Relaxed crystal structures

LiCaF3 (Pnma), relaxed in r2SCAN+rVV10:
{"group": "Pnma", "cell": {"a": 5.682, "b": 7.307, "c": 5.129}, "sites": [["Ca", "4c", 0.09, 0.25, 0.9773], ["Li", "4b", 0, 0, 0.5], ["F", "4c", 0.4695, 0.25, 0.1045], ["F", "8d", 0.3124, 0.0538, 0.6837]]}

LiSrF3 (Pnma), relaxed in r2SCAN+rVV10:
{"group": "Pnma", "cell": {"a": 5.495, "b": 7.668, "c": 5.416}, "sites": [["Sr", "4c", 0.0435, 0.25, 0.9923], ["Li", "4b", 0, 0, 0.5], ["F", "4c", 0.494, 0.25, 0.0568], ["F", "8d", 0.2868, 0.0308, 0.7132]]}

LiCaF3 (Cmcm), relaxed in r2SCAN+rVV10:
{"group": "Cmcm", "cell": {"a": 3.174, "b": 9.483, "c": 7.095}, "sites": [["Ca", "4c", 0, 0.257, 0.25], ["Li", "4a", 0, 0, 0], ["F", "4c", 0, 0.9275, 0.25], ["F", "8f", 0, 0.6425, 0.4404]]}

KCaF3 (Pnma), relaxed in r2SCAN+rVV10:
{"group": "Pnma", "cell": {"a": 6.198, "b": 8.647, "c": 6.078}, "sites": [["K", "4c", 0.044, 0.25, 0.9885], ["Ca", "4b", 0, 0, 0.5], ["F", "4c", 0.4716, 0.25, 0.0852], ["F", "8d", 0.2916, 0.0452, 0.7068]]}
